Relaxed structures from a DFT study of interstitial N at the prismatic ⟨a⟩ edge dislocation in Co (P63/mmc)

They can include metastable forms and reference structures, such as a clean host or a free molecule. Learned potentials proposed many of the starting structures, and made any amorphous part.

The defect in the dipole's cell (Co648N, net moment 1070.9 μB), relaxed in RPBE with the first 418 atoms held:
649
Lattice="34.2018 0 0 1.196 26.1624 0 0 0 8.156" pbc="T T T"
Co 17.907 1.325 0.001
Co 15.282 1.448 0.001
Co 2.027 1.491 0.001
Co 4.681 1.609 0.001
Co 12.645 1.569 0.001
Co 7.336 1.68 0.001
Co 10.004 1.654 0.001
Co 21.863 3.33 0.001
Co 19.279 3.416 0.001
Co 32.184 3.433 0.001
Co 0.604 3.548 0.001
Co 16.681 3.523 0.001
Co 14.055 3.643 0.001
Co 3.256 3.677 0.001
Co 5.948 3.788 0.001
Co 8.689 3.794 0.001
Co 11.393 3.764 0.001
Co 20.625 5.539 0.001
Co 23.17 5.476 0.001
Co 25.712 5.454 0
Co 28.258 5.478 0
Co 30.814 5.542 0
Co 18.069 5.632 0.001
Co 33.387 5.639 0
Co 15.489 5.74 0.001
Co 1.791 5.756 0
Co 4.462 5.893 0
Co 12.86 5.859 0.001
Co 7.307 5.96 0.001
Co 10.089 5.976 0.001
Co 24.451 7.643 0
Co 26.961 7.641 0
Co 21.945 7.691 0.001
Co 29.471 7.686 0
Co 19.448 7.778 0.001
Co 31.973 7.774 0
Co 16.964 7.889 0.001
Co 34.456 7.896 0.001
Co 14.511 8.026 0.001
Co 2.693 8.055 0.001
Co 12.108 8.194 0.001
Co 5.075 8.252 0.001
Co 7.418 8.374 0.002
Co 9.756 8.363 0.001
Co 25.699 9.824 0
Co 28.177 9.848 0
Co 20.755 9.941 0.001
Co 23.222 9.857 0
Co 30.647 9.928 0
Co 33.101 10.05 0.001
Co 18.301 10.056 0.001
Co 1.332 10.203 0.001
Co 15.864 10.191 0.001
Co 13.442 10.341 0.001
Co 3.75 10.373 0.001
Co 6.172 10.517 0.001
Co 11.025 10.488 0.001
Co 8.597 10.565 0.001
Co 22.016 12.106 0.001
Co 19.579 12.227 0.001
Co 17.148 12.363 0.001
Co 34.24 12.359 0.001
Co 2.466 12.515 0.001
Co 14.72 12.501 0.001
Co 4.905 12.645 0.001
Co 12.286 12.629 0.001
Co 7.365 12.718 0.001
Co 9.833 12.71 0.001
Co 18.404 14.535 0.001
Co 15.973 14.668 0.001
Co 3.648 14.791 0.001
Co 13.531 14.785 0.001
Co 6.114 14.875 0.001
Co 8.594 14.902 0.001
Co 11.071 14.87 0.001
Co 17.246 16.829 0.001
Co 14.794 16.94 0.001
Co 4.845 17.024 0.001
Co 12.322 17.026 0.001
Co 7.337 17.072 0.001
Co 9.833 17.072 0.001
Co 16.109 19.079 0.001
Co 6.054 19.223 0.001
Co 8.577 19.248 0.001
Co 11.097 19.229 0.001
Co 13.61 19.169 0.001
Co 17.513 21.182 0.001
Co 4.732 21.344 0.001
Co 14.95 21.284 0.001
Co 7.291 21.399 0.001
Co 9.845 21.406 0.001
Co 12.396 21.365 0.001
Co 16.319 23.366 0.001
Co 5.975 23.517 0.001
Co 11.141 23.542 0.001
Co 13.726 23.47 0.001
Co 8.561 23.56 0.001
Co 17.711 25.425 0.001
Co 15.089 25.548 0.001
Co 4.62 25.599 0.001
Co 12.473 25.646 0.001
Co 7.243 25.683 0.001
Co 9.857 25.705 0.001
Co 16.566 0.744 2.04
Co 3.376 0.924 2.04
Co 13.939 0.867 2.04
Co 6.025 1.021 2.04
Co 8.662 1.047 2.04
Co 11.309 0.97 2.04
Co 20.552 2.698 2.04
Co 17.96 2.802 2.04
Co 33.513 2.845 2.04
Co 15.352 2.922 2.04
Co 1.942 2.969 2.04
Co 12.724 3.042 2.04
Co 4.597 3.087 2.04
Co 10.064 3.137 2.04
Co 7.308 3.195 2.04
Co 21.884 4.802 2.04
Co 24.435 4.759 2.039
Co 26.988 4.764 2.04
Co 29.547 4.817 2.04
Co 19.329 4.884 2.04
Co 32.116 4.905 2.04
Co 0.498 5.011 2.04
Co 16.766 4.986 2.04
Co 3.113 5.12 2.04
Co 14.178 5.092 2.04
Co 5.794 5.2 2.04
Co 8.76 5.176 2.04
Co 11.54 5.184 2.04
Co 23.183 6.936 2.039
Co 25.704 6.915 2.039
Co 28.227 6.94 2.039
Co 20.671 6.998 2.04
Co 30.746 7.003 2.039
Co 18.172 7.089 2.04
Co 33.251 7.098 2.04
Co 1.523 7.213 2.04
Co 15.695 7.195 2.04
Co 3.937 7.349 2.04
Co 13.263 7.314 2.04
Co 10.896 7.438 2.04
Co 6.281 7.463 2.041
Co 8.582 7.479 2.041
Co 21.96 9.141 2.04
Co 24.448 9.093 2.039
Co 26.944 9.091 2.039
Co 29.437 9.137 2.039
Co 19.489 9.227 2.04
Co 31.914 9.225 2.04
Co 17.037 9.339 2.04
Co 34.367 9.346 2.04
Co 2.593 9.495 2.04
Co 14.605 9.47 2.04
Co 12.192 9.616 2.04
Co 5.001 9.655 2.04
Co 9.791 9.741 2.04
Co 7.399 9.761 2.041
Co 23.212 11.297 2.04
Co 20.752 11.383 2.04
Co 18.31 11.501 2.04
Co 33.081 11.494 2.04
Co 1.31 11.644 2.04
Co 15.879 11.634 2.04
Co 3.734 11.798 2.04
Co 13.454 11.774 2.04
Co 6.161 11.919 2.04
Co 11.028 11.897 2.04
Co 8.596 11.958 2.04
Co 19.564 13.668 2.04
Co 17.136 13.806 2.04
Co 14.705 13.942 2.04
Co 2.472 13.952 2.04
Co 4.911 14.076 2.04
Co 7.362 14.142 2.04
Co 9.819 14.136 2.04
Co 12.267 14.062 2.04
Co 18.42 15.979 2.04
Co 15.982 16.112 2.04
Co 3.635 16.233 2.04
Co 13.528 16.227 2.04
Co 6.105 16.314 2.04
Co 8.584 16.34 2.04
Co 11.061 16.309 2.04
Co 17.318 18.279 2.04
Co 14.834 18.39 2.04
Co 4.811 18.475 2.04
Co 7.321 18.523 2.04
Co 9.83 18.522 2.04
Co 12.336 18.475 2.04
Co 16.21 20.536 2.04
Co 13.654 20.628 2.04
Co 6.022 20.685 2.04
Co 8.568 20.71 2.04
Co 11.11 20.689 2.04
Co 17.597 22.646 2.04
Co 4.695 22.818 2.04
Co 12.416 22.836 2.04
Co 14.999 22.752 2.04
Co 7.276 22.873 2.04
Co 9.846 22.879 2.04
Co 18.995 24.721 2.04
Co 16.37 24.843 2.04
Co 3.33 24.912 2.04
Co 5.953 25.005 2.04
Co 8.555 25.049 2.04
Co 11.148 25.03 2.04
Co 13.756 24.95 2.04
Co 17.907 1.325 4.079
Co 15.282 1.448 4.079
Co 2.027 1.491 4.079
Co 4.681 1.609 4.079
Co 12.645 1.569 4.079
Co 7.336 1.68 4.079
Co 10.004 1.654 4.079
Co 21.863 3.33 4.079
Co 19.279 3.416 4.079
Co 32.184 3.433 4.079
Co 0.604 3.548 4.078
Co 16.681 3.523 4.079
Co 14.055 3.643 4.079
Co 3.256 3.677 4.079
Co 5.948 3.788 4.079
Co 8.689 3.794 4.079
Co 11.393 3.764 4.079
Co 20.625 5.539 4.079
Co 23.17 5.476 4.079
Co 25.712 5.454 4.078
Co 28.258 5.478 4.078
Co 30.814 5.542 4.078
Co 18.069 5.632 4.079
Co 33.387 5.639 4.078
Co 15.489 5.74 4.079
Co 1.791 5.756 4.078
Co 4.462 5.893 4.078
Co 12.86 5.859 4.079
Co 7.307 5.96 4.079
Co 10.089 5.976 4.079
Co 24.451 7.643 4.078
Co 26.961 7.641 4.078
Co 21.945 7.691 4.079
Co 29.471 7.686 4.078
Co 19.448 7.778 4.079
Co 31.973 7.774 4.078
Co 16.964 7.889 4.079
Co 34.456 7.897 4.079
Co 14.511 8.026 4.079
Co 2.693 8.055 4.079
Co 12.108 8.194 4.079
Co 5.075 8.252 4.079
Co 7.418 8.374 4.08
Co 9.756 8.363 4.079
Co 25.699 9.824 4.078
Co 28.177 9.848 4.078
Co 20.755 9.941 4.079
Co 23.222 9.857 4.078
Co 30.647 9.928 4.078
Co 33.101 10.05 4.079
Co 18.301 10.056 4.079
Co 1.332 10.203 4.079
Co 15.864 10.191 4.079
Co 13.442 10.341 4.079
Co 3.75 10.373 4.079
Co 6.172 10.517 4.079
Co 11.025 10.488 4.079
Co 8.597 10.565 4.079
Co 22.016 12.106 4.079
Co 19.579 12.227 4.079
Co 17.148 12.363 4.079
Co 34.24 12.359 4.079
Co 2.466 12.515 4.079
Co 14.72 12.501 4.079
Co 4.905 12.645 4.079
Co 12.286 12.629 4.079
Co 7.365 12.718 4.079
Co 9.833 12.71 4.079
Co 18.404 14.535 4.079
Co 15.973 14.668 4.079
Co 3.648 14.791 4.079
Co 13.531 14.785 4.079
Co 6.114 14.875 4.079
Co 8.594 14.902 4.079
Co 11.071 14.87 4.079
Co 17.246 16.829 4.079
Co 14.794 16.94 4.079
Co 4.845 17.024 4.079
Co 12.322 17.026 4.079
Co 7.337 17.072 4.079
Co 9.833 17.072 4.079
Co 16.109 19.079 4.079
Co 6.054 19.223 4.079
Co 8.577 19.248 4.079
Co 11.097 19.229 4.079
Co 13.61 19.169 4.079
Co 17.513 21.182 4.079
Co 4.732 21.344 4.079
Co 14.95 21.284 4.079
Co 7.291 21.399 4.079
Co 9.845 21.406 4.079
Co 12.396 21.365 4.079
Co 16.319 23.366 4.079
Co 5.975 23.517 4.079
Co 11.141 23.542 4.079
Co 13.726 23.47 4.079
Co 8.561 23.56 4.079
Co 17.711 25.425 4.079
Co 15.089 25.548 4.079
Co 4.62 25.599 4.079
Co 12.473 25.646 4.079
Co 7.243 25.683 4.079
Co 9.857 25.705 4.079
Co 16.566 0.744 6.118
Co 3.376 0.924 6.118
Co 13.939 0.867 6.118
Co 6.025 1.021 6.118
Co 8.662 1.047 6.118
Co 11.309 0.97 6.118
Co 20.552 2.698 6.118
Co 17.96 2.802 6.118
Co 33.513 2.845 6.118
Co 15.352 2.922 6.118
Co 1.942 2.969 6.118
Co 12.724 3.042 6.118
Co 4.597 3.087 6.118
Co 10.064 3.137 6.118
Co 7.308 3.195 6.118
Co 21.884 4.802 6.118
Co 24.435 4.759 6.117
Co 26.988 4.764 6.118
Co 29.547 4.817 6.118
Co 19.329 4.884 6.118
Co 32.116 4.905 6.118
Co 0.498 5.011 6.118
Co 16.766 4.986 6.118
Co 3.113 5.12 6.118
Co 14.178 5.092 6.118
Co 5.794 5.2 6.118
Co 8.76 5.176 6.118
Co 11.54 5.184 6.118
Co 23.183 6.936 6.117
Co 25.704 6.915 6.117
Co 28.227 6.94 6.117
Co 20.671 6.998 6.118
Co 30.746 7.003 6.117
Co 18.172 7.089 6.118
Co 33.251 7.098 6.118
Co 1.523 7.213 6.118
Co 15.695 7.195 6.118
Co 3.937 7.349 6.118
Co 13.263 7.314 6.118
Co 10.896 7.438 6.118
Co 6.281 7.463 6.119
Co 8.582 7.479 6.119
Co 21.96 9.141 6.118
Co 24.448 9.093 6.117
Co 26.944 9.091 6.117
Co 29.437 9.137 6.117
Co 19.489 9.227 6.118
Co 31.914 9.225 6.118
Co 17.037 9.339 6.118
Co 34.367 9.346 6.118
Co 2.593 9.495 6.118
Co 14.605 9.47 6.118
Co 12.192 9.616 6.118
Co 5.001 9.655 6.118
Co 9.791 9.741 6.118
Co 7.399 9.761 6.119
Co 23.212 11.297 6.118
Co 20.752 11.383 6.118
Co 18.31 11.501 6.118
Co 33.081 11.494 6.118
Co 1.31 11.644 6.118
Co 15.879 11.634 6.118
Co 3.734 11.798 6.118
Co 13.454 11.774 6.118
Co 6.161 11.919 6.118
Co 11.028 11.897 6.118
Co 8.596 11.958 6.118
Co 19.564 13.668 6.118
Co 17.136 13.806 6.118
Co 14.705 13.942 6.118
Co 2.472 13.952 6.118
Co 4.911 14.076 6.118
Co 7.362 14.142 6.118
Co 9.819 14.136 6.118
Co 12.267 14.062 6.118
Co 18.42 15.979 6.118
Co 15.982 16.112 6.118
Co 3.635 16.233 6.118
Co 13.528 16.227 6.118
Co 6.105 16.314 6.118
Co 8.584 16.34 6.118
Co 11.061 16.309 6.118
Co 17.318 18.279 6.118
Co 14.834 18.39 6.118
Co 4.811 18.475 6.118
Co 7.321 18.523 6.118
Co 9.83 18.522 6.118
Co 12.336 18.475 6.118
Co 16.21 20.536 6.118
Co 13.654 20.628 6.118
Co 6.022 20.685 6.118
Co 8.568 20.71 6.118
Co 11.11 20.689 6.118
Co 17.597 22.646 6.118
Co 4.695 22.818 6.118
Co 12.416 22.836 6.118
Co 14.999 22.752 6.118
Co 7.276 22.873 6.118
Co 9.846 22.879 6.118
Co 18.995 24.721 6.118
Co 16.37 24.843 6.118
Co 3.33 24.912 6.118
Co 5.953 25.005 6.118
Co 8.555 25.049 6.118
Co 11.148 25.03 6.118
Co 13.756 24.95 6.118
Co 23.124 1.14 -0.001
Co 25.72 1.102 0
Co 28.313 1.138 0.001
Co 20.511 1.228 0
Co 30.945 1.247 -0.001
Co 33.584 1.366 0
Co 24.435 3.284 0
Co 27.001 3.285 0
Co 29.578 3.337 0
Co 24.462 12.029 0.001
Co 26.918 12.015 0.001
Co 29.373 12.075 0
Co 31.812 12.199 0.001
Co 25.686 14.202 0
Co 23.256 14.277 0.002
Co 30.555 14.344 0.001
Co 20.83 14.398 0.001
Co 32.977 14.51 0.001
Co 1.204 14.664 0.001
Co 24.5 16.437 0.005
Co 26.893 16.377 0.008
Co 29.293 16.472 0.008
Co 22.096 16.561 0.001
Co 19.681 16.698 0.001
Co 31.7 16.656 0
Co 34.125 16.811 0
Co 2.372 16.935 0.001
Co 21.028 18.855 0.004
Co 32.781 18.947 0.003
Co 18.587 18.968 0.001
Co 1.043 19.063 0
Co 3.541 19.159 0.001
Co 25.297 20.957 0.009
Co 20.072 21.077 0
Co 2.173 21.26 0
Co 21.516 23.146 0
Co 18.913 23.253 0
Co 34.979 23.324 0
Co 3.382 23.432 0
Co 28.228 25.098 0.01
Co 22.939 25.219 0
Co 20.323 25.315 0
Co 33.553 25.36 -0.001
Co 1.991 25.486 0
Co 28.47 20.928 0.095
Co 21.79 0.536 2.04
Co 24.4 0.475 2.04
Co 27.023 0.469 2.04
Co 19.181 0.629 2.04
Co 29.666 0.575 2.04
Co 32.296 0.688 2.04
Co 0.734 0.809 2.04
Co 23.135 2.63 2.04
Co 25.717 2.601 2.04
Co 28.298 2.638 2.04
Co 30.901 2.736 2.04
Co 25.685 11.261 2.039
Co 28.167 11.284 2.039
Co 30.637 11.363 2.039
Co 26.915 13.438 2.039
Co 22 13.546 2.04
Co 24.448 13.459 2.039
Co 29.382 13.502 2.039
Co 31.825 13.635 2.04
Co 34.25 13.798 2.04
Co 25.692 15.601 2.039
Co 28.125 15.609 2.039
Co 23.269 15.701 2.04
Co 20.849 15.835 2.04
Co 30.552 15.77 2.039
Co 32.965 15.95 2.04
Co 1.191 16.105 2.04
Co 24.58 17.846 2.039
Co 26.93 17.76 2.039
Co 29.253 17.865 2.039
Co 22.202 17.993 2.04
Co 19.781 18.143 2.04
Co 31.629 18.104 2.04
Co 34.053 18.258 2.04
Co 2.32 18.384 2.04
Co 26.629 20.12 2.041
Co 23.978 20.198 2.04
Co 30.067 20.193 2.04
Co 21.359 20.309 2.04
Co 18.768 20.421 2.04
Co 32.577 20.409 2.04
Co 35.122 20.521 2.04
Co 3.475 20.618 2.04
N 28.328 20.726 2.039
Co 22.816 22.425 2.04
Co 25.451 22.393 2.04
Co 20.197 22.527 2.04
Co 31.085 22.516 2.04
Co 28.295 22.56 2.04
Co 33.702 22.623 2.04
Co 2.103 22.73 2.04
Co 24.227 24.535 2.04
Co 26.864 24.499 2.04
Co 21.606 24.614 2.04
Co 29.628 24.584 2.04
Co 32.27 24.683 2.04
Co 34.905 24.806 2.04
Co 28.47 20.928 3.985
Co 23.124 1.14 4.08
Co 25.72 1.102 4.079
Co 28.313 1.138 4.079
Co 20.511 1.228 4.08
Co 30.945 1.248 4.08
Co 33.584 1.366 4.08
Co 24.435 3.284 4.079
Co 27.001 3.285 4.079
Co 29.578 3.337 4.079
Co 24.462 12.029 4.078
Co 26.918 12.015 4.078
Co 29.373 12.075 4.078
Co 31.812 12.199 4.079
Co 25.686 14.202 4.079
Co 28.124 14.223 4.082
Co 23.256 14.277 4.078
Co 30.555 14.345 4.078
Co 20.83 14.398 4.079
Co 32.976 14.51 4.079
Co 1.204 14.664 4.079
Co 24.501 16.437 4.074
Co 26.893 16.377 4.071
Co 29.293 16.472 4.071
Co 22.096 16.561 4.079
Co 19.681 16.698 4.079
Co 31.7 16.656 4.079
Co 34.125 16.811 4.079
Co 2.373 16.935 4.079
Co 23.408 18.735 4.081
Co 25.734 18.675 4.096
Co 30.371 18.783 4.088
Co 21.028 18.855 4.076
Co 32.781 18.947 4.076
Co 18.587 18.968 4.079
Co 1.044 19.063 4.08
Co 3.541 19.159 4.079
Co 22.665 20.989 4.084
Co 25.298 20.957 4.072
Co 31.204 21.031 4.089
Co 20.072 21.077 4.08
Co 33.806 21.156 4.084
Co 2.173 21.26 4.08
Co 26.881 22.92 4.104
Co 21.516 23.146 4.08
Co 24.138 23.061 4.083
Co 29.698 23.064 4.09
Co 32.356 23.195 4.083
Co 18.913 23.253 4.08
Co 34.978 23.324 4.08
Co 3.382 23.433 4.08
Co 25.588 25.115 4.082
Co 28.228 25.098 4.07
Co 22.939 25.219 4.08
Co 30.906 25.231 4.082
Co 20.323 25.315 4.08
Co 33.553 25.361 4.08
Co 1.991 25.486 4.08
Co 28.029 18.636 4.168
Co 21.798 0.527 6.118
Co 24.415 0.452 6.118
Co 27.024 0.451 6.118
Co 19.184 0.626 6.118
Co 29.652 0.554 6.118
Co 32.29 0.68 6.118
Co 0.732 0.807 6.118
Co 23.139 2.624 6.118
Co 25.718 2.595 6.118
Co 28.298 2.633 6.118
Co 30.897 2.731 6.118
Co 25.686 11.261 6.117
Co 28.167 11.284 6.117
Co 30.636 11.364 6.117
Co 26.915 13.438 6.117
Co 21.998 13.542 6.118
Co 24.446 13.456 6.117
Co 29.381 13.504 6.117
Co 31.825 13.634 6.118
Co 34.25 13.798 6.118
Co 25.688 15.595 6.117
Co 28.118 15.628 6.117
Co 23.262 15.687 6.118
Co 20.845 15.832 6.118
Co 30.55 15.763 6.117
Co 32.963 15.95 6.118
Co 1.189 16.107 6.118
Co 24.541 17.805 6.118
Co 26.873 17.766 6.117
Co 29.253 17.849 6.118
Co 22.184 17.985 6.118
Co 19.776 18.143 6.118
Co 31.615 18.095 6.118
Co 34.044 18.258 6.118
Co 2.316 18.385 6.118
Co 24.081 20.174 6.118
Co 26.964 20.226 6.117
Co 29.754 20.249 6.118
Co 21.376 20.302 6.118
Co 18.773 20.421 6.118
Co 32.501 20.398 6.118
Co 35.105 20.518 6.118
Co 3.47 20.618 6.118
Co 25.507 22.343 6.118
Co 28.317 22.335 6.118
Co 22.837 22.407 6.118
Co 20.203 22.523 6.118
Co 31.025 22.47 6.118
Co 33.683 22.612 6.118
Co 2.098 22.728 6.118
Co 24.246 24.516 6.118
Co 26.911 24.453 6.118
Co 29.589 24.536 6.118
Co 21.614 24.606 6.118
Co 32.253 24.666 6.118
Co 34.899 24.8 6.118
Co 28.029 18.636 8.068
Co 25.734 18.675 8.139
Co 30.371 18.783 8.147
Co 31.203 21.031 8.147
Co 26.88 22.921 8.132
Co 29.697 23.064 8.145
Co 28.124 14.223 8.153
Co 23.408 18.735 8.155
Co 22.665 20.989 8.152
Co 33.806 21.156 8.152
Co 24.138 23.062 8.153
Co 32.356 23.195 8.153
Co 25.588 25.115 8.154
Co 30.906 25.231 8.154
